Relaxed structures from a DFT study of W(C6H6) adsorbed on W(110)

They can include metastable forms and reference structures, such as a clean host or a free molecule. Learned potentials proposed many of the starting structures, and made any amorphous part.

A slab (C6H6W65), relaxed in rev-vdW-DF2 with the first 32 atoms held:
77
Lattice="10.9878 0 0 -3.6626 10.3594 0 0 0 25" pbc="T T F"
W 0 0 6
W 2.747 0 6
W 5.494 0 6
W 8.241 0 6
W -0.916 2.59 6
W 1.831 2.59 6
W 4.578 2.59 6
W 7.325 2.59 6
W -1.831 5.18 6
W 0.916 5.18 6
W 3.663 5.18 6
W 6.41 5.18 6
W -2.747 7.769 6
W 0 7.769 6
W 2.747 7.769 6
W 5.494 7.769 6
W 0.916 1.295 8.243
W 3.663 1.295 8.243
W 6.41 1.295 8.243
W 9.156 1.295 8.243
W 0 3.885 8.243
W 2.747 3.885 8.243
W 5.494 3.885 8.243
W 8.241 3.885 8.243
W -0.916 6.475 8.243
W 1.831 6.475 8.243
W 4.578 6.475 8.243
W 7.325 6.475 8.243
W -1.831 9.064 8.243
W 0.916 9.064 8.243
W 3.663 9.064 8.243
W 6.41 9.064 8.243
W 2.74 0.009 10.485
W 5.497 0.009 10.485
W -0.9 2.578 10.491
W 1.845 2.594 10.491
W 4.594 2.604 10.47
W 7.338 2.585 10.487
W -1.826 5.171 10.483
W 0.917 5.182 10.488
W 3.654 5.184 10.498
W 6.411 5.174 10.493
W 8.21 7.748 10.453
W -0.007 7.768 10.489
W 2.737 7.778 10.492
W 5.485 7.762 10.478
W -3.661 10.354 10.503
W 4.592 10.352 10.499
W 0.011 3.903 12.641
W 5.499 3.882 12.642
W 4.575 6.478 12.648
W 7.328 6.465 12.63
W -1.852 8.984 12.637
W 3.636 9.059 12.645
W 3.695 1.34 12.686
W 6.445 1.285 12.661
W 9.162 1.322 12.677
W 2.742 3.911 12.66
W 8.256 3.881 12.656
W -0.904 6.444 12.663
W 1.829 6.497 12.669
W 0.905 9.103 12.73
W 0.951 1.298 12.787
W 6.39 9.03 12.782
W -1.086 10.349 14.54
C 10.32 0.563 14.636
H 9.416 1.228 14.823
C 6.423 9.51 15.01
C 0.587 1.193 15.173
H 0.574 2.288 15.232
H 5.386 9.223 15.226
C 7.422 8.824 15.773
H 7.283 7.755 15.961
C 1.32 0.551 16.257
C -2.503 9.487 16.394
H 1.802 1.155 17.028
H -1.88 8.937 17.103

A slab (C6H6W65), relaxed in rev-vdW-DF2 with the first 32 atoms held:
77
Lattice="10.9878 0 0 -3.6626 10.3594 0 0 0 25" pbc="T T F"
W 0 0 6
W 2.747 0 6
W 5.494 0 6
W 8.241 0 6
W -0.916 2.59 6
W 1.831 2.59 6
W 4.578 2.59 6
W 7.325 2.59 6
W -1.831 5.18 6
W 0.916 5.18 6
W 3.663 5.18 6
W 6.41 5.18 6
W -2.747 7.769 6
W 0 7.769 6
W 2.747 7.769 6
W 5.494 7.769 6
W 0.916 1.295 8.243
W 3.663 1.295 8.243
W 6.41 1.295 8.243
W 9.156 1.295 8.243
W 0 3.885 8.243
W 2.747 3.885 8.243
W 5.494 3.885 8.243
W 8.241 3.885 8.243
W -0.916 6.475 8.243
W 1.831 6.475 8.243
W 4.578 6.475 8.243
W 7.325 6.475 8.243
W -1.831 9.064 8.243
W 0.916 9.064 8.243
W 3.663 9.064 8.243
W 6.41 9.064 8.243
W 0.013 0.019 10.463
W 8.245 0.003 10.492
W 1.832 2.591 10.494
W 4.584 2.583 10.491
W 7.326 2.59 10.488
W 10.066 2.596 10.492
W 0.907 5.183 10.491
W 3.65 5.161 10.463
W 6.406 5.178 10.49
W 9.146 5.188 10.491
W -2.745 7.774 10.492
W 0 7.77 10.488
W 2.746 7.765 10.49
W 5.493 7.768 10.485
W -0.907 10.356 10.492
W 1.842 10.352 10.491
W 0.919 1.3 12.641
W 2.743 3.88 12.642
W 3.668 1.291 12.661
W 6.416 1.277 12.661
W 9.143 1.326 12.664
W -0.005 3.888 12.661
W 5.502 3.86 12.653
W 8.232 3.902 12.661
W 4.549 6.433 12.666
W -0.934 6.475 12.661
W 1.806 6.474 12.654
W 7.301 6.495 12.748
W 3.692 9.047 12.748
W -1.798 9.062 12.664
W 0.936 9.062 12.662
W 6.453 9.126 12.659
W 5.522 7.797 14.589
H 5.132 5.09 16.203
H 3.11 6.554 16.243
H 7.428 6.098 16.396
C 5.242 6.164 16.355
C 6.545 6.735 16.442
C 4.1 6.992 16.378
C 4.238 8.405 16.486
H 3.359 9.046 16.47
C 6.677 8.135 16.666
H 7.67 8.579 16.741
C 5.534 8.964 16.684
H 5.649 10.044 16.775

A slab (C6H6W65), relaxed in rev-vdW-DF2 with the first 32 atoms held:
77
Lattice="10.9878 0 0 -3.6626 10.3594 0 0 0 25" pbc="T T F"
W 0 0 6
W 2.747 0 6
W 5.494 0 6
W 8.241 0 6
W -0.916 2.59 6
W 1.831 2.59 6
W 4.578 2.59 6
W 7.325 2.59 6
W -1.831 5.18 6
W 0.916 5.18 6
W 3.663 5.18 6
W 6.41 5.18 6
W -2.747 7.769 6
W 0 7.769 6
W 2.747 7.769 6
W 5.494 7.769 6
W 0.916 1.295 8.243
W 3.663 1.295 8.243
W 6.41 1.295 8.243
W 9.156 1.295 8.243
W 0 3.885 8.243
W 2.747 3.885 8.243
W 5.494 3.885 8.243
W 8.241 3.885 8.243
W -0.916 6.475 8.243
W 1.831 6.475 8.243
W 4.578 6.475 8.243
W 7.325 6.475 8.243
W -1.831 9.064 8.243
W 0.916 9.064 8.243
W 3.663 9.064 8.243
W 6.41 9.064 8.243
W 2.744 0.009 10.494
W 10.981 0.011 10.485
W 1.816 2.601 10.503
W 4.569 2.59 10.494
W 7.321 2.56 10.451
W 10.065 2.589 10.497
W 0.914 5.187 10.497
W 3.65 5.182 10.485
W 6.407 5.169 10.49
W 9.149 5.185 10.484
W -2.737 7.775 10.49
W 0.026 7.783 10.452
W 2.765 7.761 10.491
W 5.513 7.756 10.501
W 4.592 10.345 10.491
W 1.837 10.355 10.494
W 6.416 1.277 12.637
W 5.463 3.83 12.616
W -1.79 9.111 12.616
W 0.935 9.064 12.637
W 0.91 1.323 12.668
W 3.661 1.296 12.667
W 9.176 1.271 12.672
W 8.199 3.825 12.657
W 2.719 3.881 12.668
W -0.874 6.533 12.658
W 1.86 6.464 12.672
W 4.591 6.475 12.697
W 3.677 9.054 12.655
W 6.414 9.052 12.698
W -0.041 3.914 12.783
W 7.314 6.482 12.805
W 9.104 5.215 14.563
C 6.069 6.452 14.678
C 6.926 7.662 14.679
H 4.96 6.657 14.827
H 6.364 8.64 14.829
H 6.018 4.36 15.357
C 6.606 5.285 15.399
C 8.203 7.542 15.403
H -2.107 8.404 15.364
C 7.627 5.375 16.364
C 8.455 6.546 16.367
H 7.782 4.563 17.077
H -1.717 6.668 17.083

A slab (C6H6W65), relaxed in rev-vdW-DF2 with the first 32 atoms held:
77
Lattice="10.9878 0 0 -3.6626 10.3594 0 0 0 25" pbc="T T F"
W 0 0 6
W 2.747 0 6
W 5.494 0 6
W 8.241 0 6
W -0.916 2.59 6
W 1.831 2.59 6
W 4.578 2.59 6
W 7.325 2.59 6
W -1.831 5.18 6
W 0.916 5.18 6
W 3.663 5.18 6
W 6.41 5.18 6
W -2.747 7.769 6
W 0 7.769 6
W 2.747 7.769 6
W 5.494 7.769 6
W 0.916 1.295 8.243
W 3.663 1.295 8.243
W 6.41 1.295 8.243
W 9.156 1.295 8.243
W 0 3.885 8.243
W 2.747 3.885 8.243
W 5.494 3.885 8.243
W 8.241 3.885 8.243
W -0.916 6.475 8.243
W 1.831 6.475 8.243
W 4.578 6.475 8.243
W 7.325 6.475 8.243
W -1.831 9.064 8.243
W 0.916 9.064 8.243
W 3.663 9.064 8.243
W 6.41 9.064 8.243
W 0.013 0.018 10.463
W 8.244 0.002 10.49
W 1.831 2.589 10.495
W 4.584 2.583 10.492
W 7.325 2.59 10.488
W 10.067 2.597 10.491
W 0.907 5.183 10.492
W 3.649 5.161 10.463
W 6.406 5.177 10.492
W 9.146 5.187 10.491
W -2.746 7.774 10.49
W 0 7.769 10.488
W 2.745 7.765 10.492
W 5.495 7.771 10.485
W -0.907 10.356 10.491
W 1.842 10.352 10.491
W 0.919 1.301 12.642
W 2.743 3.88 12.642
W 3.667 1.292 12.661
W 6.418 1.278 12.661
W 9.148 1.321 12.655
W -0.005 3.889 12.661
W 5.506 3.855 12.663
W 8.234 3.903 12.661
W 4.537 6.416 12.661
W -0.935 6.478 12.662
W 1.798 6.476 12.662
W 7.298 6.492 12.747
W 3.688 9.044 12.748
W -1.805 9.066 12.655
W 0.934 9.064 12.66
W 6.44 9.109 12.665
W 5.478 7.746 14.589
H 9.327 0.05 16.306
H -3.203 9.09 16.293
H 7.714 6.581 16.439
C 6.829 8.58 16.408
H 3.447 9.235 16.445
C 5.63 9.326 16.419
C 6.791 7.157 16.473
C 4.373 8.663 16.475
C 5.54 6.503 16.647
C 4.34 7.247 16.637
H 5.501 5.415 16.7
H 3.381 6.732 16.688

A slab (C6H6W65), relaxed in rev-vdW-DF2 with the first 32 atoms held:
77
Lattice="10.9878 0 0 -3.6626 10.3594 0 0 0 25" pbc="T T F"
W 0 0 6
W 2.747 0 6
W 5.494 0 6
W 8.241 0 6
W -0.916 2.59 6
W 1.831 2.59 6
W 4.578 2.59 6
W 7.325 2.59 6
W -1.831 5.18 6
W 0.916 5.18 6
W 3.663 5.18 6
W 6.41 5.18 6
W -2.747 7.769 6
W 0 7.769 6
W 2.747 7.769 6
W 5.494 7.769 6
W 0.916 1.295 8.243
W 3.663 1.295 8.243
W 6.41 1.295 8.243
W 9.156 1.295 8.243
W 0 3.885 8.243
W 2.747 3.885 8.243
W 5.494 3.885 8.243
W 8.241 3.885 8.243
W -0.916 6.475 8.243
W 1.831 6.475 8.243
W 4.578 6.475 8.243
W 7.325 6.475 8.243
W -1.831 9.064 8.243
W 0.916 9.064 8.243
W 3.663 9.064 8.243
W 6.41 9.064 8.243
W 5.484 0.001 10.495
W 8.224 0.008 10.497
W 10.965 0.01 10.493
W 1.83 2.581 10.472
W 4.593 2.577 10.48
W 7.33 2.586 10.515
W 10.063 2.6 10.496
W -1.822 5.184 10.479
W 0.93 5.171 10.492
W 3.676 5.182 10.485
W 6.443 5.197 10.458
W -2.749 7.776 10.494
W 0.008 7.763 10.497
W 2.749 7.767 10.492
W 5.493 7.774 10.477
W -0.935 10.341 10.463
W 0.903 1.31 12.647
W 0.051 3.904 12.626
W -0.912 6.481 12.642
W 7.324 6.493 12.63
W 3.654 9.028 12.633
W -1.829 9.066 12.64
W 6.399 9.057 12.646
W 3.631 1.251 12.658
W 9.125 1.3 12.735
W 2.759 3.857 12.721
W 5.514 3.922 12.655
W 1.836 6.453 12.673
W 4.574 6.488 12.654
W 0.919 9.04 12.662
W 6.379 1.271 12.846
W 8.257 3.921 12.77
W 4.63 2.621 14.522
C 8.788 2.513 14.737
C 7.931 1.313 14.757
H 8.409 0.393 15.117
H 9.811 2.387 15.112
C 8.177 3.812 15.092
C 6.531 1.431 15.284
H 8.865 4.634 15.308
H 6.151 0.491 15.697
C 6.984 3.802 15.858
C 6.234 2.636 16.077
H 6.706 4.718 16.386
H 5.608 2.559 16.977
